Relaxed structures: Pbam Ca2SnO4(010) on I41/amd ZrSiO4(110)

3 cells of Ca2SnO4(010) on 2 of ZrSiO4(110), with [100] along [001]; the film is strained by +4.2% and −4.7% in the plane and +0.4% along its normal. The learned potential PET-MAD placed the film on the substrate, for up to three pairs of terminations. DFT then relaxed up to 6 Å on each side of the interface, with the rest of the substrate held and the rest of the film rigid, and the same atoms of each slab alone.

The interface (24 Ca, 112 O, 16 Si, 12 Sn and 16 Zr atoms), relaxed in r2SCAN+rVV10:
180
Lattice="3.233 5.0422 0 -7.8639 5.0422 0 0 0 51.2" pbc="T T F"
O -0.949 3.938 6.844
O -3.264 8.98 6.844
O -1.353 1.093 6.858
O -3.668 6.136 6.858
Si -1.157 2.52 7.646
Si -3.473 7.562 7.646
Zr -5.092 5.04 7.889
Zr 0.456 5.04 7.889
O -2.511 2.237 8.589
O 0.185 2.816 8.603
O -4.826 7.279 8.589
O -2.131 7.858 8.603
O -3.645 4.628 9.298
O 1.903 4.628 9.298
O -6.543 5.46 9.289
O -0.994 5.46 9.289
Si -0.001 0.001 10.145
Zr -3.932 2.522 10.118
Zr 1.616 2.522 10.118
Si -2.317 5.043 10.145
O -0.136 1.362 11.005
O -2.176 3.679 11.001
O -2.451 6.404 11.005
O -4.491 8.722 11.001
O -4.95 3.677 11.6
O 0.598 3.677 11.6
O -5.228 6.406 11.598
O 0.321 6.406 11.598
Zr -1.158 2.521 12.466
Si -5.09 5.042 12.466
Si 0.459 5.042 12.466
Zr -3.473 7.563 12.466
O -6.394 4.604 13.327
O -0.846 4.604 13.327
O -3.785 5.481 13.327
O 1.763 5.481 13.327
O 0.312 2.083 13.94
O -2.628 2.959 13.94
O -2.003 7.125 13.94
O -4.943 8.002 13.94
Zr 0 0 14.801
Si -3.932 2.521 14.801
Si 1.616 2.521 14.801
Zr -2.315 5.042 14.801
O -4.078 3.889 15.662
O 1.471 3.889 15.662
O -6.101 6.195 15.662
O -0.553 6.195 15.662
O -1.012 1.153 16.275
O -1.304 3.889 16.275
O -3.327 6.195 16.275
O -3.619 8.932 16.275
Si -1.158 2.521 17.137
Zr -5.09 5.042 17.137
Zr 0.459 5.042 17.137
Si -3.473 7.563 17.137
O -2.462 2.083 17.998
O 0.147 2.959 17.998
O -4.777 7.125 17.998
O -2.169 8.002 17.998
O -3.62 4.604 18.61
O 1.929 4.604 18.61
O -6.56 5.481 18.61
O -1.011 5.481 18.61
Si 0 0 19.472
Zr -3.932 2.521 19.472
Zr 1.616 2.521 19.472
Si -2.315 5.042 19.472
O -0.164 1.358 20.339
O -2.186 3.637 20.303
O -4.449 8.72 20.319
O -2.445 6.399 20.378
O 0.722 3.637 20.931
O -5.279 6.447 20.94
O -4.949 3.716 20.991
O 0.317 6.399 20.986
Zr -1.164 2.43 21.809
Si 0.511 4.99 21.787
Si -5.178 5.1 21.829
Zr -3.482 7.673 21.844
O -0.887 4.45 22.4
O -6.466 4.657 22.702
O 1.728 5.466 22.736
O -3.898 5.616 22.695
O -4.966 8.091 23.281
O 0.215 2.101 23.351
O -1.987 7.331 23.474
O -2.61 3.047 23.69
Zr -2.217 5.187 23.765
Si 1.599 2.526 24.083
Si -0.608 7.284 24.42
Zr 3.117 5.005 24.472
O -0.38 5.718 24.527
O -6.018 6.194 24.906
O 1.435 3.717 25.158
O -2.73 5.128 25.582
O -4.037 2.806 25.961
O -0.984 1.223 26.07
O -3.722 9.296 26.112
Ca -1.592 3.477 26.315
Ca -4.682 4.982 26.285
Ca 1.025 1.915 26.81
O -0.548 5.128 27.614
O -3.369 6.78 27.698
O 1.944 3.525 27.91
Sn -1.278 7.055 27.896
Sn 1.47 5.535 27.963
Sn -3.874 8.757 28.062
O -2.423 2.448 28.302
O -5.053 4.006 28.375
O 0.268 0.708 28.601
Ca -1.218 4.237 29.808
Ca -3.868 5.867 29.816
O 1.031 4.968 29.946
O -1.593 6.529 29.872
Ca 1.435 2.647 30.035
O -4.186 8.211 30.016
O -0.61 2.365 31.02
O -3.21 4.011 31.009
O -5.823 5.686 31.027
Ca 3.024 5.108 31.089
Ca 0.352 6.735 31.137
Ca -2.242 8.377 31.137
O 1.864 3.289 32.427
O -0.757 4.97 32.427
O -3.379 6.651 32.427
Sn -0.176 2.989 32.908
Sn -2.798 4.67 32.908
Sn -5.419 6.351 32.908
O 0.404 1.008 33.39
O -2.217 2.689 33.39
O -4.839 4.37 33.39
Ca 2.508 4.307 34.676
Ca -0.113 5.988 34.676
Ca -2.735 7.668 34.676
O 0.247 3.661 34.792
O -2.375 5.342 34.792
O -4.996 7.023 34.792
O -1.37 1.14 35.885
O -3.991 2.821 35.885
O -6.612 4.501 35.885
Ca 0.891 1.786 36.002
Ca -1.73 3.466 36.002
Ca -4.352 5.147 36.002
O 2.021 3.529 37.288
O -0.601 5.21 37.288
O -3.222 6.89 37.288
Sn 1.44 5.51 37.768
Sn -1.181 7.191 37.768
Sn -3.802 8.872 37.768
O 0.247 0.769 38.25
O -2.375 2.45 38.25
O -4.996 4.13 38.25
Ca 1.375 2.511 39.535
Ca -1.246 4.192 39.535
Ca -3.867 5.873 39.535
O 1.013 4.838 39.631
O -1.608 6.519 39.631
O -4.229 8.2 39.631
O -0.61 2.305 40.746
O -3.231 3.986 40.746
O -5.852 5.667 40.746
Ca 2.996 5.045 40.797
Ca 0.375 6.726 40.797
Ca -2.247 8.406 40.797
O 1.839 3.24 42.032
O -0.782 4.92 42.032
O -3.403 6.601 42.032
Sn -0.191 2.958 42.645
Sn -2.812 4.639 42.645
Sn -5.433 6.319 42.645
O 0.368 0.945 43.074
O -2.254 2.626 43.074
O -4.875 4.307 43.074
Ca 2.461 4.207 44.084
Ca -0.16 5.888 44.084
Ca -2.782 7.568 44.084
O 0.384 3.854 44.366
O -2.238 5.534 44.366
O -4.859 7.215 44.366

The strained slab of Pbam Ca2SnO4(010) alone (24 Ca, 48 O and 12 Sn atoms), relaxed in r2SCAN+rVV10:
84
Lattice="3.233 5.0422 0 -7.8639 5.0422 0 0 0 32" pbc="T T F"
O -1.223 1.355 6.958
O -3.845 3.036 6.958
O -6.466 4.717 6.958
Ca 0.85 1.704 7.251
Ca -1.771 3.385 7.251
Ca -4.392 5.066 7.251
O 1.994 3.49 8.242
O -0.627 5.17 8.242
O -3.248 6.851 8.242
Sn 1.431 5.496 8.673
Sn -1.19 7.176 8.673
Sn -3.811 8.857 8.673
O 0.229 0.735 9.291
O -2.393 2.416 9.291
O -5.014 4.097 9.291
Ca 1.387 2.542 10.552
Ca -1.234 4.223 10.552
O 1.012 4.842 10.575
Ca -3.855 5.904 10.552
O -1.609 6.523 10.575
O -4.23 8.204 10.575
O -0.598 2.33 11.701
O -3.219 4.011 11.701
O -5.841 5.692 11.701
Ca 2.998 5.054 11.773
Ca 0.376 6.735 11.773
Ca -2.245 8.415 11.773
O 1.865 3.29 13.094
O -0.756 4.971 13.094
O -3.377 6.651 13.094
Sn -0.175 2.99 13.576
Sn -2.796 4.67 13.576
Sn -5.417 6.351 13.576
O 0.405 1.009 14.057
O -2.216 2.69 14.057
O -4.837 4.37 14.057
Ca 2.509 4.307 15.343
Ca -0.112 5.988 15.343
Ca -2.733 7.669 15.343
O 0.248 3.662 15.46
O -2.373 5.343 15.46
O -4.994 7.023 15.46
O -1.368 1.141 16.552
O -3.99 2.821 16.552
O -6.611 4.502 16.552
Ca 0.892 1.786 16.669
Ca -1.729 3.467 16.669
Ca -4.35 5.148 16.669
O 2.022 3.53 17.955
O -0.599 5.21 17.955
O -3.22 6.891 17.955
Sn 1.442 5.511 18.436
Sn -1.179 7.191 18.436
Sn -3.801 8.872 18.436
O 0.248 0.769 18.918
O -2.373 2.45 18.918
O -4.994 4.131 18.918
Ca 1.377 2.512 20.203
Ca -1.244 4.193 20.203
Ca -3.866 5.874 20.203
O 1.015 4.839 20.299
O -1.607 6.52 20.299
O -4.228 8.2 20.299
O -0.608 2.306 21.413
O -3.229 3.987 21.413
O -5.851 5.667 21.413
Ca 2.998 5.045 21.465
Ca 0.376 6.726 21.465
Ca -2.245 8.407 21.465
O 1.841 3.24 22.699
O -0.78 4.921 22.699
O -3.402 6.602 22.699
Sn -0.189 2.959 23.312
Sn -2.811 4.639 23.312
Sn -5.432 6.32 23.312
O 0.369 0.946 23.742
O -2.252 2.627 23.742
O -4.873 4.308 23.742
Ca 2.462 4.208 24.752
Ca -0.159 5.888 24.752
Ca -2.78 7.569 24.752
O 0.385 3.854 25.034
O -2.236 5.535 25.034
O -4.857 7.216 25.034

The interface (24 Ca, 112 O, 16 Si, 12 Sn and 16 Zr atoms), relaxed in r2SCAN+rVV10:
180
Lattice="3.233 5.0422 0 -7.8639 5.0422 0 0 0 51.2" pbc="T T F"
O -0.949 3.938 6.646
O -3.264 8.98 6.646
O -1.353 1.093 6.66
O -3.668 6.136 6.66
Si -1.157 2.52 7.448
Si -3.473 7.562 7.448
Zr -5.092 5.04 7.691
Zr 0.456 5.04 7.691
O -2.511 2.237 8.391
O 0.185 2.816 8.405
O -4.826 7.279 8.391
O -2.131 7.858 8.405
O -3.645 4.628 9.1
O 1.903 4.628 9.1
O -6.543 5.46 9.091
O -0.994 5.46 9.091
Si -0.001 0.001 9.948
Zr -3.932 2.522 9.92
Zr 1.616 2.522 9.92
Si -2.317 5.043 9.948
O -0.136 1.362 10.808
O -2.176 3.679 10.803
O -2.451 6.404 10.808
O -4.491 8.722 10.803
O -4.95 3.677 11.402
O 0.598 3.677 11.402
O -5.228 6.406 11.4
O 0.321 6.406 11.4
Zr -1.158 2.521 12.268
Si -5.09 5.042 12.268
Si 0.459 5.042 12.268
Zr -3.473 7.563 12.268
O -6.394 4.604 13.129
O -0.846 4.604 13.129
O -3.785 5.481 13.129
O 1.763 5.481 13.129
O 0.312 2.083 13.742
O -2.628 2.959 13.742
O -2.003 7.125 13.742
O -4.943 8.002 13.742
Zr 0 0 14.603
Si -3.932 2.521 14.603
Si 1.616 2.521 14.603
Zr -2.315 5.042 14.603
O -4.078 3.889 15.465
O 1.471 3.889 15.465
O -6.101 6.195 15.465
O -0.553 6.195 15.465
O -1.012 1.153 16.077
O -1.304 3.889 16.077
O -3.327 6.195 16.077
O -3.619 8.932 16.077
Si -1.158 2.521 16.939
Zr -5.09 5.042 16.939
Zr 0.459 5.042 16.939
Si -3.473 7.563 16.939
O -2.462 2.083 17.8
O 0.147 2.959 17.8
O -4.777 7.125 17.8
O -2.169 8.002 17.8
O -3.62 4.604 18.413
O 1.929 4.604 18.413
O -6.56 5.481 18.413
O -1.011 5.481 18.413
Si 0 0 19.274
Zr -3.932 2.521 19.274
Zr 1.616 2.521 19.274
Si -2.315 5.042 19.274
O -0.148 1.38 20.13
O -2.175 3.69 20.135
O -2.46 6.407 20.127
O -4.491 8.716 20.16
O 0.558 3.72 20.709
O 0.278 6.443 20.744
O -4.913 3.636 20.778
O -5.223 6.37 20.759
Zr -1.188 2.595 21.607
Si -5.022 5.011 21.633
Si 0.396 5.071 21.584
Zr -3.431 7.469 21.634
O 1.77 5.499 22.367
O -6.357 4.545 22.484
O -0.827 4.655 22.537
O -3.738 5.46 22.498
O 0.301 2.178 23.032
O -2.583 2.918 23.114
O -4.914 7.868 23.136
O -2.016 7.121 23.194
Zr 3.169 4.993 23.664
Si -3.919 2.577 23.973
Si 1.573 2.552 24.001
Zr -2.163 5.051 24.296
O -4.051 3.971 24.797
O 1.725 3.993 24.793
O -6.564 6.15 24.842
O -0.489 6.431 25.058
O -1.099 3.861 25.614
O -2.966 5.832 26.134
Ca -5.169 5.205 26.456
Ca -2.866 3.146 26.639
Ca 0.083 1.919 26.695
O -5.636 7.35 26.994
Ca -1.082 5.674 27.251
O -2.041 1.325 27.641
O -7.223 4.84 27.598
O -1.512 8.075 27.704
Ca -3.645 7.448 27.8
Ca 1.742 4.191 27.86
O -2.202 4.001 28.898
O 0.352 2.438 29.039
O -4.734 5.687 29.076
Sn -1.645 2.044 29.549
Sn -4.252 3.709 29.55
Sn -6.794 5.481 29.491
O 2.259 5.146 30.013
O -3.058 8.537 30.035
O -0.395 6.831 30.079
Ca -1.527 5.079 31.236
Ca 1.082 3.395 31.292
Ca -4.146 6.75 31.289
O -1.181 2.758 31.401
O -3.777 4.418 31.402
O -6.407 6.137 31.377
O 0.443 5.267 32.476
O -2.178 6.947 32.476
O -4.8 8.628 32.476
Ca -0.529 0.87 32.593
Ca -3.151 2.551 32.593
Ca -5.772 4.232 32.593
O 0.6 2.614 33.878
O -2.021 4.294 33.878
O -4.642 5.975 33.878
Sn 0.02 4.595 34.359
Sn -2.601 6.275 34.359
Sn -5.222 7.956 34.359
O 2.059 4.896 34.841
O -0.562 6.576 34.841
O -3.183 8.257 34.841
Ca -0.045 1.596 36.126
Ca -2.666 3.277 36.126
Ca -5.288 4.958 36.126
O -0.404 3.923 36.242
O -3.025 5.604 36.242
O -5.647 7.284 36.242
O -2.022 1.402 37.336
O -4.643 3.083 37.336
O -7.264 4.764 37.336
Ca 1.57 4.117 37.453
Ca -1.051 5.798 37.453
Ca -3.672 7.479 37.453
O 0.444 2.374 38.738
O -2.178 4.055 38.738
O -4.799 5.736 38.738
Sn -1.597 2.074 39.22
Sn -4.218 3.754 39.22
Sn -6.839 5.435 39.22
O 2.213 5.13 39.658
O -0.408 6.811 39.658
O -3.029 8.492 39.658
Ca 1.096 3.389 40.895
Ca -1.525 5.069 40.895
Ca -4.147 6.75 40.895
O -1.174 2.735 41.108
O -3.795 4.416 41.108
O -6.417 6.096 41.108
O 0.453 5.269 42.097
O -2.169 6.95 42.097
O -4.79 8.631 42.097
Ca -0.517 0.872 42.39
Ca -3.138 2.552 42.39
Ca -5.76 4.233 42.39
O 0.581 2.582 43.577
O -2.041 4.263 43.577
O -4.662 5.944 43.577
Sn -0.008 4.548 43.919
Sn -2.63 6.229 43.919
Sn -5.251 7.909 43.919
O 1.919 4.671 44.562
O -0.702 6.352 44.562
O -3.323 8.032 44.562

The strained slab of Pbam Ca2SnO4(010) alone (24 Ca, 48 O and 12 Sn atoms), relaxed in r2SCAN+rVV10:
84
Lattice="3.233 5.0422 0 -7.8639 5.0422 0 0 0 32" pbc="T T F"
O -0.387 3.783 7.03
O -3.009 5.463 7.03
O -5.63 7.144 7.03
Ca 0.098 1.654 7.066
Ca -2.524 3.335 7.066
Ca -5.145 5.016 7.066
O 1.217 6.284 7.97
O -1.404 7.965 7.97
O -4.026 9.646 7.97
Ca 1.568 3.948 8.125
Ca -1.053 5.629 8.126
Ca -3.674 7.31 8.126
O 0.399 2.126 9.47
O -2.221 3.807 9.47
O -4.843 5.487 9.47
Sn -1.644 1.824 9.914
Sn -4.265 3.505 9.914
Sn -6.886 5.186 9.914
O 2.169 4.886 10.367
O -0.453 6.566 10.367
O -3.073 8.247 10.367
Ca 1.036 3.117 11.672
Ca -1.586 4.798 11.672
Ca -4.207 6.479 11.672
O -1.229 2.471 11.802
O -3.851 4.152 11.802
O -6.472 5.832 11.802
O 0.389 4.994 12.87
O -2.233 6.675 12.87
O -4.854 8.356 12.87
Ca -0.584 0.598 12.988
Ca -3.205 2.279 12.988
Ca -5.826 3.959 12.988
O 0.546 2.341 14.273
O -2.075 4.022 14.273
O -4.697 5.703 14.273
Sn -0.034 4.322 14.754
Sn -2.655 6.003 14.754
Sn -5.277 7.684 14.754
O 2.005 4.623 15.236
O -0.616 6.304 15.236
O -3.238 7.985 15.236
Ca -0.099 1.324 16.521
Ca -2.721 3.005 16.521
Ca -5.342 4.685 16.521
O -0.458 3.651 16.637
O -3.08 5.332 16.637
O -5.701 7.012 16.637
O 1.157 6.172 17.731
O -1.464 7.853 17.731
O -4.086 9.534 17.731
Ca 1.516 3.845 17.848
Ca -1.105 5.526 17.848
Ca -3.726 7.206 17.848
O 0.389 2.102 19.133
O -2.232 3.783 19.133
O -4.853 5.463 19.133
Sn -1.651 1.802 19.614
Sn -4.272 3.482 19.614
Sn -6.893 5.163 19.614
O 2.159 4.858 20.053
O -0.462 6.539 20.053
O -3.084 8.22 20.053
Ca 1.042 3.117 21.29
Ca -1.58 4.797 21.29
Ca -4.201 6.478 21.29
O -1.228 2.463 21.503
O -3.85 4.144 21.503
O -6.471 5.824 21.503
O 0.398 4.997 22.491
O -2.223 6.678 22.491
O -4.844 8.359 22.491
Ca -0.571 0.6 22.785
Ca -3.193 2.28 22.785
Ca -5.814 3.961 22.785
O 0.526 2.31 23.972
O -2.095 3.991 23.972
O -4.716 5.672 23.972
Sn -0.063 4.276 24.314
Sn -2.684 5.956 24.314
Sn -5.305 7.637 24.314
O 1.865 4.399 24.956
O -0.756 6.079 24.956
O -3.377 7.76 24.956

The interface (24 Ca, 112 O, 16 Si, 12 Sn and 16 Zr atoms), relaxed in r2SCAN+rVV10:
180
Lattice="3.233 5.0422 0 -7.8639 5.0422 0 0 0 51.2" pbc="T T F"
O -1.353 1.093 6.778
O -0.949 3.938 6.764
O -3.668 6.136 6.778
O -3.264 8.98 6.764
Si -1.157 2.52 7.566
Si -3.473 7.562 7.566
Zr -5.092 5.04 7.809
Zr 0.456 5.04 7.809
O -2.511 2.237 8.509
O 0.185 2.816 8.523
O -4.826 7.279 8.509
O -2.131 7.858 8.523
O -3.645 4.628 9.218
O 1.903 4.628 9.218
O -6.543 5.46 9.209
O -0.994 5.46 9.209
Zr -3.932 2.522 10.038
Zr 1.616 2.522 10.038
Si -0.001 0.001 10.065
Si -2.317 5.043 10.065
O -0.136 1.362 10.925
O -2.176 3.679 10.921
O -2.451 6.404 10.925
O -4.491 8.722 10.921
O -4.95 3.677 11.52
O 0.598 3.677 11.52
O -5.228 6.406 11.518
O 0.321 6.406 11.518
Zr -1.158 2.521 12.386
Si -5.09 5.042 12.386
Si 0.459 5.042 12.386
Zr -3.473 7.563 12.386
O -6.394 4.604 13.247
O -0.846 4.604 13.247
O -3.785 5.481 13.247
O 1.763 5.481 13.247
O 0.312 2.083 13.86
O -2.628 2.959 13.86
O -2.003 7.125 13.86
O -4.943 8.002 13.86
Zr 0 0 14.721
Si -3.932 2.521 14.721
Si 1.616 2.521 14.721
Zr -2.315 5.042 14.721
O -4.078 3.889 15.582
O 1.471 3.889 15.582
O -6.101 6.195 15.582
O -0.553 6.195 15.582
O -1.012 1.153 16.195
O -1.304 3.889 16.195
O -3.327 6.195 16.195
O -3.619 8.932 16.195
Si -1.158 2.521 17.056
Zr -5.09 5.042 17.056
Zr 0.459 5.042 17.056
Si -3.473 7.563 17.056
O -2.462 2.083 17.918
O 0.147 2.959 17.918
O -4.777 7.125 17.918
O -2.169 8.002 17.918
O -3.62 4.604 18.531
O 1.929 4.604 18.531
O -6.56 5.481 18.531
O -1.011 5.481 18.531
Si 0 0 19.392
Zr -3.932 2.521 19.392
Zr 1.616 2.521 19.392
Si -2.315 5.042 19.392
O -2.171 3.679 20.248
O -0.134 1.369 20.262
O -2.463 6.401 20.26
O -4.483 8.707 20.251
O -4.907 3.647 20.885
O 0.592 3.705 20.865
O -5.21 6.389 20.858
O 0.287 6.427 20.866
Zr -1.167 2.568 21.733
Si -5.065 5.025 21.712
Si 0.413 5.066 21.736
Zr -3.453 7.529 21.736
O -6.419 4.573 22.497
O -0.888 4.644 22.607
O -3.793 5.465 22.619
O 1.759 5.513 22.552
O 0.277 2.238 23.236
O -2.594 2.908 23.227
O -4.894 7.899 23.245
O -2.054 7.144 23.316
Zr -7.837 5.069 23.867
Zr -2.426 5.024 24.148
Si -0.673 7.532 24.138
Si -6.224 7.526 24.156
O -6.365 6.025 24.791
O 1.783 3.964 24.945
O -0.504 6.129 24.947
O -3.949 3.872 24.956
O -2.768 5.82 26.113
O -0.384 3.788 26.622
O -5.428 7.145 26.738
Sn -0.826 5.757 27.027
Sn 1.647 3.955 27.091
Sn -3.502 7.445 27.192
O -4.145 9.374 27.36
O 1.151 5.912 27.509
O -1.518 7.621 27.63
Ca -1.021 2.651 28.672
Ca -6.269 5.991 28.675
Ca -3.645 4.312 28.779
O -1.42 5.011 28.85
O 1.242 3.285 28.968
O -3.957 6.627 28.968
O -0.365 0.762 29.964
O -2.978 2.457 29.962
O -5.628 4.131 29.962
Ca 0.591 5.17 30.104
Ca -2.003 6.837 30.138
Ca -4.664 8.509 30.188
O -0.525 3.423 31.395
O -3.147 5.084 31.381
O -5.759 6.774 31.412
Sn 0.058 1.43 31.85
Sn -2.564 3.11 31.85
Sn -5.185 4.791 31.85
O 1.249 6.172 32.331
O -1.372 7.853 32.331
O -3.993 9.533 32.331
Ca 0.121 4.428 33.617
Ca -2.501 6.109 33.617
Ca -5.122 7.79 33.617
O 0.48 2.102 33.733
O -2.141 3.783 33.733
O -4.762 5.463 33.733
O 2.097 4.623 34.826
O -0.524 6.303 34.826
O -3.146 7.984 34.826
Ca -1.496 1.907 34.943
Ca -4.118 3.588 34.943
Ca -6.739 5.268 34.943
O -0.367 3.65 36.229
O -2.988 5.331 36.229
O -5.609 7.012 36.229
Sn 1.674 3.951 36.71
Sn -0.947 5.631 36.71
Sn -3.568 7.312 36.71
O 1.092 5.932 37.191
O -1.529 7.613 37.191
O -4.15 9.294 37.191
Ca -1.012 2.633 38.477
Ca -3.633 4.314 38.477
Ca -6.255 5.994 38.477
O 1.25 3.279 38.593
O -1.371 4.96 38.593
O -3.992 6.64 38.593
O -0.367 0.758 39.687
O -2.989 2.439 39.687
O -5.61 4.12 39.687
Ca 0.603 5.154 39.803
Ca -2.018 6.835 39.803
Ca -4.639 8.515 39.803
O -0.528 3.389 41.094
O -3.149 5.07 41.094
O -5.771 6.751 41.094
Sn 0.052 1.41 41.566
Sn -2.569 3.091 41.566
Sn -5.19 4.771 41.566
O 1.241 6.15 41.999
O -1.38 7.831 41.999
O -4.002 9.511 41.999
Ca 0.081 4.338 43.347
Ca -2.541 6.019 43.347
Ca -5.162 7.7 43.347
O 0.43 1.999 43.499
O -2.191 3.68 43.499
O -4.812 5.361 43.499
Ca -1.683 1.585 44.429
Ca -4.304 3.266 44.429
O 2.035 4.501 44.442
Ca -6.926 4.947 44.429
O -0.586 6.182 44.442
O -3.207 7.863 44.442

The strained slab of Pbam Ca2SnO4(010) alone (24 Ca, 48 O and 12 Sn atoms), relaxed in r2SCAN+rVV10:
84
Lattice="3.233 5.0422 0 -7.8639 5.0422 0 0 0 32" pbc="T T F"
O -0.199 3.884 7.037
O -2.821 5.565 7.037
O -5.442 7.245 7.037
Sn 1.73 4.009 7.661
Sn -0.891 5.689 7.661
Sn -3.512 7.37 7.661
O 1.136 5.966 8.026
O -1.485 7.647 8.026
O -4.107 9.328 8.026
Ca -0.996 2.642 9.215
Ca -3.617 4.322 9.214
Ca -6.239 6.003 9.215
O 1.268 3.288 9.486
O -1.354 4.968 9.486
O -3.975 6.649 9.486
O -0.34 0.781 10.485
O -2.961 2.461 10.485
O -5.582 4.142 10.485
Ca 0.624 5.167 10.684
Ca -1.998 6.848 10.684
Ca -4.619 8.529 10.684
O -0.494 3.426 11.931
O -3.115 5.106 11.931
O -5.737 6.787 11.931
Sn 0.085 1.442 12.375
Sn -2.536 3.122 12.375
Sn -5.158 4.803 12.375
O 1.277 6.184 12.857
O -1.345 7.864 12.857
O -3.966 9.545 12.857
Ca 0.148 4.44 14.143
Ca -2.473 6.121 14.143
Ca -5.095 7.802 14.143
O 0.508 2.114 14.259
O -2.113 3.794 14.259
O -4.735 5.475 14.259
O 2.124 4.635 15.351
O -0.497 6.315 15.351
O -3.118 7.996 15.351
Ca -1.469 1.919 15.469
Ca -4.09 3.6 15.469
Ca -6.712 5.28 15.469
O -0.34 3.662 16.754
O -2.961 5.343 16.754
O -5.582 7.024 16.754
Sn 1.702 3.963 17.235
Sn -0.92 5.643 17.235
Sn -3.541 7.324 17.235
O 1.119 5.944 17.717
O -1.502 7.625 17.717
O -4.123 9.306 17.717
Ca -0.985 2.645 19.002
Ca -3.606 4.325 19.002
Ca -6.227 6.006 19.002
O 1.277 3.291 19.119
O -1.344 4.972 19.119
O -3.965 6.652 19.119
O -0.34 0.77 20.212
O -2.961 2.451 20.212
O -5.583 4.132 20.212
Ca 0.631 5.166 20.329
Ca -1.991 6.847 20.329
Ca -4.612 8.527 20.329
O -0.501 3.401 21.62
O -3.122 5.082 21.62
O -5.743 6.763 21.62
Sn 0.079 1.422 22.092
Sn -2.542 3.103 22.092
Sn -5.163 4.783 22.092
O 1.268 6.162 22.524
O -1.353 7.843 22.524
O -3.974 9.523 22.524
Ca 0.108 4.35 23.872
Ca -2.513 6.031 23.872
Ca -5.135 7.712 23.872
O 0.458 2.011 24.024
O -2.164 3.692 24.024
O -4.785 5.372 24.024
Ca -1.656 1.597 24.954
Ca -4.277 3.278 24.954
O 2.062 4.513 24.968
Ca -6.898 4.959 24.954
O -0.559 6.194 24.968
O -3.18 7.875 24.968
